Relaxed structures from a DFT study of the aqueous equilibrium [Ce(C2HO4)(H2O)7]²⁺ ⇌ [Ce(C2O4)(H2O)6]⁺ + H2O + H⁺; ligand, in any protonation state: oxalate

They can include metastable forms and fragments. Learned potentials proposed many of the starting structures.

A dissolved species (2 C, 1 Ce, 13 H and 10 O atoms, charge +2, doublet), relaxed in B3LYP-D4 in a continuum of water:
26
pbc="F F F"
Ce 0.329 0.049 -0.416
O -1.115 0.269 4.644
C -1.658 -0.103 3.629
O -2.882 -0.606 3.614
C -0.986 -0.035 2.232
O 0.172 0.435 2.146
O -1.654 -0.466 1.256
O 0.551 -2.412 0.212
O 1.562 2.254 0.071
O 1.094 0.646 -2.771
O -1.531 -0.94 -1.866
O 2.811 -0.518 -0.23
O -1.268 1.982 -0.959
H 3.13 -1.371 -0.569
H -0.878 2.841 -1.185
H 1.809 0.125 -3.17
H 1.258 -2.937 -0.196
H 2.124 2.597 -0.643
H -1.271 -1.616 -2.512
H -1.95 1.819 -1.63
H -2.265 -1.332 -1.365
H -0.249 -2.96 0.156
H 0.413 0.727 -3.459
H 3.447 0.145 -0.544
H -3.118 -0.841 2.692
H 2.125 2.249 0.862

A dissolved species (2 C, 1 Ce, 13 H and 10 O atoms, charge +2, doublet), relaxed in B3LYP-D4 in a continuum of water:
26
pbc="F F F"
Ce 0.415 -0.093 -0.005
O -3.966 1.733 -2.333
C -3.71 1.283 -1.24
O -4.62 1.147 -0.289
C -2.29 0.814 -0.825
O -1.359 0.897 -1.657
O -2.158 0.368 0.346
O 0.477 1.2 2.213
O 1.617 2.139 -0.352
O 1.488 -0.062 -2.331
O 0.345 -2.458 -0.949
O -0.413 -1.687 1.836
O 2.76 -0.842 0.678
H -4.191 0.764 0.506
H 0.315 0.676 3.013
H 1.224 1.781 2.427
H 2.171 2.183 -1.148
H 2.149 2.529 0.361
H 0.961 -0.451 -3.048
H 2.364 -0.474 -2.403
H 0.271 -3.2 -0.328
H 1.014 -2.722 -1.601
H -1.154 -1.353 2.367
H 0.244 -2.001 2.477
H 2.875 -1.789 0.86
H 3.172 -0.382 1.427

A dissolved species (2 C, 1 Ce, 13 H and 10 O atoms, charge +2, doublet), relaxed in B3LYP-D4 in a continuum of water:
26
pbc="F F F"
Ce -0.618 0.107 0.492
O 1.552 1.265 -0.077
C 2.574 1.32 -0.745
O 3.416 2.316 -0.619
C 3.01 0.25 -1.806
O 4.085 0.51 -2.373
O 2.247 -0.734 -1.97
O -0.427 -0.154 -2.013
O -2.681 1.201 -0.552
O -1.219 2.039 2.03
O 1.103 -1.746 0.301
O -0.516 -0.944 2.794
O -2.138 -1.898 0.26
H 0.517 -0.408 -2.157
H 0.768 -2.648 0.176
H -0.216 -1.864 2.878
H -1.128 1.932 2.991
H -2.408 -2.341 1.081
H -2.925 0.917 -1.448
H -0.964 -0.83 -2.455
H -2.953 -1.778 -0.254
H -3.506 1.186 -0.04
H -2.046 2.529 1.895
H 1.599 -1.519 -0.524
H -1.282 -0.86 3.385
H 4.156 2.151 -1.25

A dissolved species (2 C, 1 Ce, 13 H and 10 O atoms, charge +2, doublet), relaxed in B3LYP-D4 in a continuum of water:
26
pbc="F F F"
Ce -0.635 0.049 0.564
O 1.321 1.435 -0.181
C 2.308 1.588 -0.884
O 3.055 2.658 -0.783
C 2.801 0.568 -1.969
O 3.825 0.93 -2.574
O 2.127 -0.482 -2.111
O -0.584 -0.172 -1.966
O -2.788 1.041 -0.363
O -1.287 1.828 2.225
O 1.193 -1.673 0.18
O -0.106 -0.968 2.817
O -2.111 -2.017 0.521
H 0.37 -0.326 -2.173
H 1.627 -1.379 -0.657
H 0.295 -1.852 2.84
H -1.213 1.646 3.176
H -1.728 -2.845 0.854
H -3.086 0.75 -1.24
H -1.075 -0.903 -2.371
H -2.534 -2.245 -0.323
H -3.579 1.034 0.2
H -2.111 2.329 2.112
H 0.917 -2.592 0.035
H -0.785 -0.967 3.511
H 3.785 2.566 -1.441

A dissolved species (2 C, 1 Ce, 17 H and 12 O atoms, charge +2, doublet), relaxed in B3LYP-D4 in a continuum of water:
32
pbc="F F F"
Ce 0.651 -0.103 -0.076
O -1.931 -0.341 -0.147
C -3.06 0.096 -0.008
O -4.115 -0.67 -0.171
C -3.403 1.576 0.37
O -2.434 2.355 0.548
O -4.621 1.814 0.451
O -0.204 2.134 -1.037
O 0.152 -1.607 1.995
O 2.478 0.35 1.725
O 2.679 1.105 -1.169
O 2.601 -1.809 -0.396
O -0.2 1.406 1.828
O -0.194 -2.482 -0.87
O 0.416 -0.357 -2.633
H -4.909 -0.107 -0.013
H -0.394 2.082 -1.986
H -1.072 2.293 -0.595
H 0.844 -1.531 2.671
H 0.085 -2.556 1.803
H 3.396 0.187 1.458
H 2.475 1.245 2.101
H 2.504 1.503 -2.037
H 3.045 1.825 -0.631
H 2.594 -2.575 0.2
H 3.49 -1.43 -0.316
H -0.389 0.923 2.648
H -1.066 1.761 1.516
H -1.127 -2.581 -0.621
H 0.256 -3.261 -0.505
H 0.394 -1.298 -2.872
H 1.062 0.052 -3.229

A dissolved species (2 C, 1 Ce, 15 H and 11 O atoms, charge +2, doublet), relaxed in B3LYP-D4 in a continuum of water:
29
pbc="F F F"
Ce -0.259 -0.426 0.541
O 1.289 1.364 -0.506
C 1.645 2.019 -1.471
O 2.57 2.946 -1.364
C 1.075 1.857 -2.921
O 0.188 0.983 -3.089
O 1.576 2.629 -3.757
O 0.516 -1.357 -1.699
O -1.711 0.818 -1.124
O -0.038 -1.019 3.035
O 2.169 -1.157 0.954
O -0.46 1.777 1.862
O -0.697 -2.945 0.624
O -2.706 -0.675 1.27
H -0.366 -1.89 3.31
H -1.093 -3.302 1.436
H -3.267 0.111 1.175
H -0.36 2.579 1.325
H 2.669 -1.417 0.164
H 0.429 -0.595 -2.323
H -2.516 0.375 -1.434
H -1.277 1.905 2.369
H -1.136 0.934 -1.919
H -0.023 -2.072 -2.07
H -0.407 -0.389 3.675
H 2.306 -1.871 1.597
H 0.058 -3.523 0.429
H 2.691 3.338 -2.26
H -2.865 -0.997 2.172

A dissolved species (2 C, 1 Ce, 17 H and 12 O atoms, charge +2, doublet), relaxed in B3LYP-D4 in a continuum of water:
32
pbc="F F F"
Ce -0.279 -0.478 0.401
O 1.299 1.415 -0.454
C 1.695 2.17 -1.323
O 2.485 3.183 -1.044
C 1.337 2.05 -2.844
O 0.589 1.096 -3.178
O 1.847 2.929 -3.561
O 0.819 -1.268 -1.811
O -1.561 0.536 -1.574
O 1.342 0.381 2.263
O 1.662 -2.166 0.853
O -1.16 1.816 1.264
O -0.859 -1.692 2.62
O -1.099 -2.834 -0.297
O -2.872 -0.546 0.835
H 1.8 1.177 1.946
H -0.915 -3 -1.236
H -3.39 -0.517 0.015
H -2.031 1.741 1.685
H 1.43 -3.098 0.711
H -0.089 -1.928 3.161
H 0.855 -0.468 -2.388
H -2.079 1.325 -1.349
H -1.46 -1.224 3.222
H -0.595 2.262 1.914
H -0.879 0.837 -2.221
H 1.74 -1.542 -1.679
H 0.911 0.646 3.091
H 2.021 -2.123 1.753
H -2.05 -2.99 -0.187
H 2.673 3.647 -1.893
H -3.185 -1.335 1.305

A dissolved species (2 C, 1 Ce, 17 H and 12 O atoms, charge +2, doublet), relaxed in B3LYP-D4 in a continuum of water:
32
pbc="F F F"
Ce -0.31 -0.395 0.447
O 1.387 1.378 -0.431
C 1.912 2.044 -1.306
O 2.939 2.823 -1.052
C 1.454 2.064 -2.803
O 0.477 1.334 -3.105
O 2.123 2.815 -3.535
O 0.286 -1.161 -1.952
O -1.527 1.112 -1.243
O 1.321 0.492 2.293
O 1.946 -1.691 0.501
O -1.349 1.672 1.632
O -0.88 -1.345 2.778
O -0.792 -2.956 0.269
O -2.892 -0.835 0.501
H 1.829 1.218 1.895
H -0.19 -3.438 -0.321
H -3.301 -1.02 -0.36
H -2.261 1.875 1.369
H 1.985 -2.581 0.116
H -1.577 -2.019 2.801
H 0.453 -0.333 -2.461
H -0.888 1.278 -1.977
H -1.12 -0.702 3.464
H -1.36 1.653 2.602
H -2.32 0.742 -1.66
H 1.096 -1.688 -2.029
H 0.897 0.875 3.077
H 2.334 -1.773 1.387
H -1.681 -3.138 -0.076
H 3.192 3.257 -1.9
H -3.185 -1.555 1.082

A dissolved species (2 C, 1 Ce, 15 H and 11 O atoms, charge +2, doublet), relaxed in B3LYP-D4 in a continuum of water:
29
pbc="F F F"
Ce 0.418 0.438 -0.316
O -3.003 -3.644 2.241
C -2.768 -2.761 1.447
O -3.677 -2.301 0.6
C -1.38 -2.06 1.324
O -1.336 -1.161 0.435
O -0.475 -2.435 2.085
O 0.653 0.975 -2.832
O 0.946 -1.732 -1.615
O -1.809 1.469 -1.045
O -0.389 1.273 1.978
O 1.686 -0.989 1.368
O 2.951 0.804 -0.611
O 0.839 3.019 -0.288
H -3.257 -1.594 0.062
H 1.433 0.619 -3.287
H 0.633 1.919 -3.057
H 0.569 -1.798 -2.508
H 0.659 -2.537 -1.156
H -2.481 1.565 -0.351
H -1.785 2.325 -1.502
H 0.191 1.898 2.442
H -0.579 0.571 2.622
H 2.387 -1.551 1
H 0.994 -1.608 1.722
H 3.217 1.528 -1.2
H 3.485 0.915 0.192
H 0.181 3.552 0.186
H 1.698 3.301 0.064

A dissolved species (2 C, 1 Ce, 13 H and 10 O atoms, charge +2, doublet), relaxed in B3LYP-D4 in a continuum of water:
26
pbc="F F F"
Ce 0.021 0.236 -0.709
O -1.658 0.281 0.94
C -2.405 -0.141 1.877
O -3.62 -0.337 1.828
C -1.691 -0.436 3.24
O -2.295 -0.926 4.173
O -0.411 -0.134 3.337
O 1.287 0.92 1.453
O 0.505 -1.948 0.555
O -0.831 -1.648 -2.174
O 2.228 -0.557 -1.699
O -1.547 1.432 -2.298
O 1.194 2.452 -1.245
H 0.382 -1.904 1.517
H -0.523 -2.547 -1.977
H 1.182 2.755 -2.167
H -2.392 0.995 -2.492
H 3.027 -0.041 -1.502
H 2.147 0.5 1.62
H 1.384 -2.338 0.423
H 1.427 1.872 1.587
H 2.479 -1.486 -1.568
H -0.786 -1.558 -3.14
H 2.11 2.565 -0.945
H -1.203 1.729 -3.156
H -0.01 0.265 2.522

A dissolved species (2 C, 1 Ce, 11 H and 9 O atoms, charge +2, doublet), relaxed in B3LYP-D4 in a continuum of water:
23
pbc="F F F"
Ce -0.067 -0.176 0.345
O -0.953 1.871 -3.729
C -0.867 1.368 -2.525
O 0.07 0.69 -2.121
C -2.071 1.689 -1.59
O -1.956 1.148 -0.446
O -2.984 2.401 -2.009
O -1.815 -1.475 1.652
O 2.345 0.509 -0.03
O 1.238 -1.575 2.065
O 0.205 1.612 2.133
O 0.32 -2.299 -0.957
H 2.032 -2.04 1.753
H -1.57 -1.795 2.536
H 0.664 -3.083 -0.498
H 3.038 -0.037 0.374
H -0.579 1.9 2.628
H 1.496 -1.155 2.901
H -2.698 -1.084 1.749
H 2.622 0.648 -0.951
H -0.169 1.633 -4.265
H 0.911 1.513 2.793
H 0.787 -2.263 -1.808

A dissolved species (2 C, 1 Ce, 15 H and 11 O atoms, charge +2, doublet), relaxed in B3LYP-D4 in a continuum of water:
29
pbc="F F F"
Ce -0.16 -0.3 -0.221
O 2.197 0.161 0.469
C 2.598 1.224 1.017
O 3.749 1.555 1.333
C 1.47 2.247 1.334
O 0.304 2.019 1.053
O 1.849 3.359 1.916
O 0.438 1.642 -1.848
O -2.132 -1.971 0.195
O -2.271 1.185 -0.079
O 0.78 -2.618 0.522
O -1.494 -0.768 -2.408
O -0.43 -0.557 2.337
O 1.395 -1.222 -2.078
H 0.402 -2.981 1.339
H -3.128 0.742 0.02
H -1.488 -0.048 -3.058
H -0.417 0.28 2.829
H -2.987 -1.587 0.447
H -0.079 2.453 -1.716
H 2.28 -1.488 -1.783
H 1.059 -1.969 -2.598
H -1.225 -1.024 2.64
H -2.242 1.852 0.626
H 0.709 -3.33 -0.133
H 0.369 1.443 -2.795
H -1.941 -2.636 0.875
H -2.431 -0.986 -2.276
H 2.824 3.325 2.04

A dissolved species (2 C, 1 Ce, 17 H and 12 O atoms, charge +2, doublet), relaxed in B3LYP-D4 in a continuum of water:
32
pbc="F F F"
Ce -0.549 -0.437 0.117
O 1.726 0.445 -0.925
C 2.552 1.318 -1.122
O 3.657 1.082 -1.795
C 2.424 2.798 -0.622
O 3.384 3.527 -0.924
O 1.383 3.09 0.02
O -0.024 -1.555 -2.174
O -2.691 -0.508 -1.371
O -0.881 1.874 -0.958
O 0.42 1.245 1.794
O 1.462 -1.995 0.689
O -2.599 0.594 1.324
O -0.747 -1.444 2.544
O -1.541 -2.839 0.119
H 0.9 -1.408 -2.435
H 1.272 -2.945 0.626
H 0.093 -1.82 2.853
H -3.341 -0.015 1.471
H 0.848 1.953 1.254
H -2.478 -0.607 -2.313
H -1.78 -3.107 1.021
H -0.13 2.436 -0.653
H -2.393 0.959 2.199
H -0.148 -2.517 -2.196
H -2.36 -2.914 -0.397
H -1.689 2.334 -0.683
H 1.114 0.892 2.371
H 2.208 -1.843 0.086
H -3.258 0.277 -1.32
H -0.999 -0.796 3.222
H 4.164 1.926 -1.823

A dissolved species (2 C, 1 Ce, 15 H and 11 O atoms, charge +2, doublet), relaxed in B3LYP-D4 in a continuum of water:
29
pbc="F F F"
Ce -0.741 0.051 -0.043
O 1.332 -0.966 0.706
C 2.561 -1.083 0.942
O 3.138 -1.968 1.592
C 3.503 0.014 0.343
O 4.776 -0.177 0.613
O 3.118 0.967 -0.313
O 0.674 2.043 0.736
O -0.673 -2.247 -1.181
O -1.007 -0.191 2.491
O 0.845 0.633 -1.996
O -2.377 1.915 0.654
O -2.137 0.659 -2.141
O -3.072 -1.084 0.203
H 4.844 -0.998 1.152
H 1.584 1.886 0.417
H 0.419 2.915 0.397
H 0.206 -2.548 -1.463
H -1.254 -2.385 -1.946
H -0.381 -0.8 2.915
H -1.882 -0.439 2.828
H 1.727 0.725 -1.582
H 0.944 -0.049 -2.678
H -2.668 2.511 -0.055
H -2.097 2.494 1.381
H -2.941 0.129 -2.267
H -1.676 0.637 -2.994
H -3.697 -0.632 0.792
H -3.067 -2.01 0.494

A dissolved species (2 C, 1 Ce, 13 H and 10 O atoms, charge +2, doublet), relaxed in B3LYP-D4 in a continuum of water:
26
pbc="F F F"
Ce 0.416 0.136 -0.111
O -0.73 -1.352 1.491
C -1.982 -1.423 1.647
O -2.634 -2.127 2.426
C -2.791 -0.477 0.712
O -2.231 0.255 -0.089
O -4.094 -0.517 0.836
O -0.09 2.279 1.197
O 2.529 1.243 -1.058
O 1.912 0.158 1.99
O 2.109 -1.782 -0.424
O -0.39 1.855 -1.855
O -0.404 -1.414 -1.973
H -4.321 -1.172 1.532
H 0.569 2.565 1.85
H -0.313 3.073 0.684
H 2.435 2.045 -1.597
H 3.159 0.679 -1.533
H 1.908 -0.654 2.521
H 2.848 0.382 1.865
H 2.714 -1.91 0.324
H 1.726 -2.658 -0.596
H -1.35 1.85 -1.994
H -0.001 1.77 -2.74
H 0.223 -1.659 -2.674
H -1.215 -1.144 -2.432

A dissolved species (2 C, 1 Ce, 17 H and 12 O atoms, charge +2, doublet), relaxed in B3LYP-D4 in a continuum of water:
32
pbc="F F F"
Ce -0.497 -0.461 0.125
O 1.841 0.365 -0.779
C 2.679 1.225 -0.984
O 3.815 0.948 -1.585
C 2.529 2.73 -0.574
O 3.504 3.443 -0.87
O 1.459 3.054 0.001
O 0.074 -1.585 -2.14
O -2.589 -0.565 -1.444
O -0.769 1.815 -1.019
O 0.53 1.196 1.798
O 1.483 -2.054 0.743
O -2.532 0.589 1.35
O -0.756 -1.431 2.562
O -1.534 -2.834 0.189
H 1.029 -1.646 -2.299
H 2.253 -1.889 0.175
H -1.055 -0.783 3.219
H -3.277 -0.004 1.54
H -0.091 1.591 2.428
H -2.41 -0.264 -2.349
H -1.802 -3.061 1.094
H -0.029 2.383 -0.697
H -2.926 1.362 0.915
H -0.264 -2.489 -2.249
H -2.342 -2.895 -0.346
H -1.587 2.3 -0.832
H 0.884 1.943 1.258
H 1.284 -2.998 0.638
H -3.32 -0.009 -1.132
H 0.089 -1.766 2.903
H 4.328 1.788 -1.637

A dissolved species (2 C, 1 Ce, 17 H and 12 O atoms, charge +2, doublet), relaxed in B3LYP-D4 in a continuum of water:
32
pbc="F F F"
Ce 0.281 0.303 -0.581
O -0.989 -0.772 1.372
C -0.902 -0.589 2.617
O -0.121 0.168 3.223
C -1.912 -1.426 3.457
O -1.973 -1.386 4.665
O -2.709 -2.192 2.726
O -2.221 -0.256 -1.108
O -0.877 2.32 -1.749
O 2.002 2.205 -0.993
O 1.976 -0.051 1.351
O 0.186 -2.291 -0.753
O -0.135 2.176 1.176
O 0.193 -0.162 -3.145
O 2.592 -0.592 -1.462
H 2.702 0.591 1.38
H 2.574 -1.057 -2.313
H -1.668 2.084 -2.259
H -2.387 -0.677 -1.966
H 2.002 2.919 -0.336
H -0.997 2.614 1.1
H 0.234 -1.1 -3.391
H -0.239 -2.647 0.044
H 2.912 1.868 -1.014
H -0.597 0.183 -3.59
H 1.057 -2.716 -0.79
H -0.14 1.731 2.048
H -2.548 -0.884 -0.443
H -0.305 2.797 -2.371
H 1.455 0.096 2.17
H 3.026 -1.204 -0.846
H -2.473 -2.052 1.782

A dissolved species (2 C, 1 Ce, 15 H and 11 O atoms, charge +2, doublet), relaxed in B3LYP-D4 in a continuum of water:
29
pbc="F F F"
Ce -0.062 0.387 0.194
O -0.999 -0.632 -1.892
C -0.76 -1.8 -2.304
O -1.171 -2.37 -3.324
C 0.19 -2.621 -1.385
O 0.464 -3.84 -1.782
O 0.646 -2.149 -0.356
O -1.703 -1.366 1.202
O 2.237 0.186 -1.01
O 0.121 2.192 -1.661
O 1.342 2.425 1.001
O -2.47 1.359 -0.055
O -0.932 1.34 2.463
O 1.475 -0.576 2.041
H -0.009 -4.003 -2.627
H -2.07 -1.129 2.069
H -1.326 -2.253 1.316
H 2.778 0.989 -1.076
H 2.827 -0.493 -0.648
H -0.109 3.094 -1.385
H -0.435 2.012 -2.436
H 1.4 2.551 1.961
H 2.253 2.494 0.676
H -2.532 2.324 0.034
H -2.851 1.162 -0.926
H -0.506 0.954 3.245
H -1.884 1.224 2.607
H 2.241 -0.017 2.249
H 1.846 -1.443 1.812

A dissolved species (2 C, 1 Ce, 11 H and 9 O atoms, charge +2, doublet), relaxed in B3LYP-D4 in a continuum of water:
23
pbc="F F F"
Ce -0.03 -0.347 0.216
O 0.17 2.182 -0.374
C 0.634 2.447 -1.475
O 0.777 3.675 -1.899
C 1.087 1.318 -2.446
O 1.546 1.668 -3.537
O 0.924 0.151 -1.983
O -2.115 -0.833 -1.125
O -1.71 0.916 1.647
O -0.98 -2.163 1.774
O 1.719 0.057 2.012
O 1.359 -2.409 -0.247
H -2.036 -1.385 -1.921
H -1.888 0.612 2.551
H 2.185 -0.715 2.373
H 1.805 -2.489 -1.106
H -0.595 -2.213 2.664
H 1.469 0.596 2.781
H -2.911 -1.145 -0.665
H -1.942 -2.171 1.908
H 1.002 -3.289 -0.047
H -1.635 1.883 1.701
H 1.165 3.653 -2.802

A dissolved species (2 C, 1 Ce, 17 H and 12 O atoms, charge +2, doublet), relaxed in B3LYP-D4 in a continuum of water:
32
pbc="F F F"
Ce 0.051 -0.438 0.515
O 0.406 0.33 -1.822
C 0.413 1.456 -2.377
O 1.227 2.387 -2.22
C -0.777 1.734 -3.341
O -1.79 1.063 -3.34
O -0.622 2.775 -4.137
O -2.237 0.022 -0.655
O 1.142 -0.122 2.86
O -0.314 -2.386 -1.16
O -1.753 -1.776 1.84
O 1.085 -2.636 1.487
O 1.038 1.991 0.612
O 2.557 -0.712 -0.102
O -1.455 1.154 1.979
H 0.235 3.206 -3.933
H -2.735 0.726 -0.211
H -2.137 0.314 -1.584
H 1.218 0.794 3.171
H 2.025 -0.507 2.976
H -0.647 -2.069 -2.015
H -0.928 -3.088 -0.889
H -1.744 -2.733 1.676
H -2.667 -1.498 1.671
H 0.613 -3.007 2.249
H 1.131 -3.358 0.841
H 1.813 2.071 1.19
H 1.339 2.276 -0.276
H 3.171 -0.882 0.631
H 2.929 0.045 -0.581
H -1.579 0.856 2.894
H -1.009 2.013 2.049

A dissolved species (2 C, 1 Ce, 17 H and 12 O atoms, charge +2, doublet), relaxed in B3LYP-D4 in a continuum of water:
32
pbc="F F F"
Ce 0.532 -0.279 0.245
O -1.518 0.749 -0.784
C -2.092 1.872 -0.706
O -1.713 2.89 -0.106
C -3.447 1.942 -1.475
O -3.767 0.815 -2.096
O -4.149 2.928 -1.509
O -1.135 -2.26 0.594
O 2.94 0.35 1.047
O 0.747 2.23 0.799
O -0.146 -1.478 -2.008
O 1.111 -1.509 2.477
O 1.595 0.931 -1.788
O -1.183 0.233 2.167
O 2.159 -2.211 -0.394
H 2.059 -1.567 2.675
H -1.504 -2.568 -0.249
H 3.635 -0.259 0.751
H -1.57 1.121 2.12
H 1.737 -2.992 -0.786
H 1.996 0.37 -2.471
H 0.562 -1.601 -2.66
H 0.852 2.411 1.746
H -1.898 -1.997 1.133
H -3.049 0.167 -1.923
H 2.268 1.597 -1.575
H -0.769 0.179 3.043
H 0.78 -2.419 2.54
H -0.81 -0.927 -2.454
H 3.229 1.228 0.753
H 2.687 -2.551 0.346
H -0.139 2.604 0.548

A dissolved species (2 C, 1 Ce, 15 H and 11 O atoms, charge +2, doublet), relaxed in B3LYP-D4 in a continuum of water:
29
pbc="F F F"
Ce 0.397 -0.434 -0.45
O -1.732 0.082 0.903
C -2.319 0.755 1.734
O -3.549 0.475 2.096
C -1.712 2.003 2.461
O -2.481 2.546 3.273
O -0.534 2.319 2.155
O 1.135 -1.28 -2.76
O 1.174 0.188 1.875
O 0.059 2.1 -0.517
O 2.144 -2.271 -0.002
O 2.729 0.59 -0.861
O -1.483 -0.079 -2.18
O -0.846 -2.642 -0.039
H -3.813 1.144 2.77
H 0.992 -0.699 -3.525
H 2.053 -1.587 -2.834
H 0.654 0.996 2.106
H 2.108 0.416 1.995
H 0.849 2.612 -0.752
H -0.139 2.325 0.425
H 3.047 -2.077 -0.301
H 1.952 -3.168 -0.318
H 2.918 1.414 -0.384
H 2.947 0.775 -1.789
H -2.282 0.325 -1.805
H -1.79 -0.881 -2.633
H -0.666 -3.377 -0.647
H -1.813 -2.568 0.003

A dissolved species with 12 outer waters (2 C, 1 Ce, 39 H and 23 O atoms, charge +2, doublet), relaxed in B3LYP-D4 in a continuum of water:
65
pbc="F F F"
Ce 1.069 0.753 2.171
O 3.069 1.531 3.431
C 3.266 2.7 3.866
O 4.248 3.151 4.47
C 2.099 3.693 3.595
O 1.092 3.348 3.002
O 2.272 4.914 4.046
O 1.723 2.314 0.31
O -0.36 -1.366 2.716
O -1.17 1.414 1.105
O 2.601 -1.261 2.721
O -1.214 -0.226 -1.051
O -0.552 1.193 4.158
O 1.227 -0.676 0.051
H 2.388 -2.052 2.179
H -1.304 0.859 0.296
H -1.04 0.069 -1.978
H -1.464 0.925 3.898
H -1.23 -1.48 2.281
H 1.07 3.053 0.301
H 1.348 -1.617 0.317
H 0.336 -0.618 -0.374
H -0.336 0.659 4.937
H -1.924 1.214 1.708
H 3.553 -1.112 2.621
H 1.716 1.982 -0.624
H 0.099 -2.207 2.574
H -1.818 -0.98 -1.123
H 3.15 4.957 4.485
O -2.848 -1.881 1.503
H -3.514 -2.483 1.873
H -3.245 -1.53 0.689
O -0.648 0.494 -3.609
H -1.066 1.226 -4.124
H 0.058 0.092 -4.18
O -0.499 3.986 0.324
H -0.841 4.172 -0.563
H -0.919 3.134 0.587
O -1 -3.796 0.35
H -1.37 -4.671 0.545
H -1.629 -3.155 0.746
O 1.639 1.681 -2.325
H 0.8 1.319 -2.683
H 2.32 1.065 -2.634
O -2.981 0.583 2.986
H -3.132 -0.306 2.604
H -3.856 0.956 3.172
O 1.607 -3.238 0.978
H 0.69 -3.559 0.79
H 2.201 -3.806 0.465
O 1.449 -0.683 -4.846
H 1.252 -1.347 -5.523
H 1.692 -1.2 -4.033
O -0.344 -3.469 -2.366
H -0.646 -3.555 -1.437
H -1.033 -2.94 -2.83
O 1.959 -2.013 -2.527
H 1.914 -1.389 -1.781
H 1.132 -2.554 -2.436
O -1.824 2.527 -5.033
H -1.56 3.41 -4.727
H -2.792 2.529 -4.972
O -2.134 -1.912 -3.83
H -3.021 -1.802 -3.456
H -1.725 -1.019 -3.782

A dissolved species with 12 outer waters (2 C, 1 Ce, 39 H and 23 O atoms, charge +2, doublet), relaxed in B3LYP-D4 in a continuum of water:
65
pbc="F F F"
Ce 0.011 0.226 -0.575
O 2.54 0.258 -0.106
C 3.131 1 0.719
O 4.285 0.899 1.171
C 2.289 2.195 1.238
O 1.133 2.354 0.887
O 2.893 3.007 2.07
O 0.745 2.202 -2.066
O -2.128 -1.212 -0.028
O -1.777 1.93 0.222
O 0.604 -2.26 -0.164
O -1.727 0.417 -2.502
O 0.183 -0.257 1.946
O 1.085 -0.842 -2.754
H 1.544 -2.526 -0.025
H -2.645 1.524 0.458
H -1.273 0.654 -3.336
H -0.143 0.411 2.592
H -2.884 -0.634 0.232
H 0.082 2.925 -1.938
H 2.04 -1.056 -2.593
H 0.643 -1.719 -2.855
H -0.32 -1.069 2.171
H -1.552 2.527 0.972
H 0.313 -2.764 -0.955
H 0.65 1.946 -3.008
H -1.962 -1.759 0.774
H -2.168 -0.442 -2.673
H 3.808 2.68 2.219
O -1.31 3.966 -1.588
H -1.898 4.01 -2.358
H -1.691 3.267 -1.01
O -3.96 0.522 1.008
H -3.836 0.313 1.968
H -4.908 0.656 0.862
O -0.244 -3.237 -2.635
H -0.102 -4.066 -3.115
H -1.208 -3.03 -2.693
O -2.73 -2.194 -2.457
H -2.656 -1.998 -1.49
H -3.615 -2.559 -2.603
O -1.694 -2.232 2.474
H -1.717 -3.103 2.898
H -2.303 -1.646 2.982
O 3.191 -3.168 0.079
H 3.876 -2.701 0.623
H 3.274 -4.109 0.296
O -3.167 -0.161 3.52
H -2.428 0.465 3.728
H -3.742 -0.171 4.3
O 0.188 0.983 -4.49
H 0.654 0.21 -4.087
H 0.445 1.022 -5.423
O -0.973 1.433 3.812
H -0.539 1.549 4.671
H -0.988 2.325 3.389
O 3.672 -1.345 -2.029
H 3.475 -0.697 -1.315
H 3.598 -2.195 -1.551
O 5.077 -1.752 1.453
H 5.948 -1.885 1.049
H 4.867 -0.801 1.302
O -0.89 3.621 2.22
H -0.002 3.522 1.818
H -1.063 4.571 2.298

A dissolved species with 12 outer waters (2 C, 1 Ce, 37 H and 22 O atoms, charge +2, doublet), relaxed in B3LYP-D4 in a continuum of water:
62
pbc="F F F"
Ce -2.041 -0.35 0.948
O -3.967 -1.628 1.769
C -4.556 -2.542 1.122
O -5.519 -3.239 1.457
C -3.959 -2.805 -0.292
O -3.013 -2.155 -0.714
O -4.522 -3.757 -0.989
O -2.704 1.832 2.085
O 0.731 2.033 0.296
O 0.041 0.379 2.309
O -0.824 -2.499 1.514
O -3.161 1.113 -0.772
O -0.322 -0.169 -0.901
H -5.254 -4.142 -0.459
H -2.223 1.948 2.946
H -2.493 2.614 1.551
H -0.016 2.609 0.01
H 1.557 2.462 -0.018
H 0.706 -0.353 2.372
H 0.434 1.049 1.696
H 0.112 -2.337 1.778
H -0.77 -3.091 0.721
H -2.964 0.743 -1.666
H -2.662 1.969 -0.762
H 0.311 -0.906 -1.093
H 0.218 0.605 -0.598
O -0.21 3.177 -3.224
H -0.734 2.89 -3.987
H 0.561 2.565 -3.194
O -2.025 0.065 -3.065
H -1.763 0.776 -3.669
H -1.287 -0.002 -2.416
O -0.568 -3.894 -0.827
H -1.335 -3.479 -1.256
H 0.198 -3.339 -1.093
O -1.466 3.27 -0.81
H -1.746 4.181 -0.637
H -1.069 3.275 -1.721
O 2.06 1.482 -2.901
H 2.391 2.041 -2.161
H 1.567 0.766 -2.471
O 2.964 -2.638 4.507
H 3.24 -1.914 5.091
H 3.776 -3.147 4.352
O -1.199 1.729 4.334
H -0.579 1.229 3.751
H -0.712 2.52 4.61
O 3.047 3.041 -0.818
H 3.138 3.997 -0.956
H 3.905 2.747 -0.471
O 3.14 -0.502 0.103
H 2.578 0.285 0.184
H 3.73 -0.31 -0.668
O 1.718 -1.752 2.231
H 2.217 -2.057 3.026
H 2.375 -1.506 1.552
O 1.495 -2.122 -1.396
H 2.154 -1.66 -0.822
H 1.866 -2.093 -2.292
O 4.456 -0.037 -2.257
H 3.744 0.493 -2.671
H 5.237 0.538 -2.271
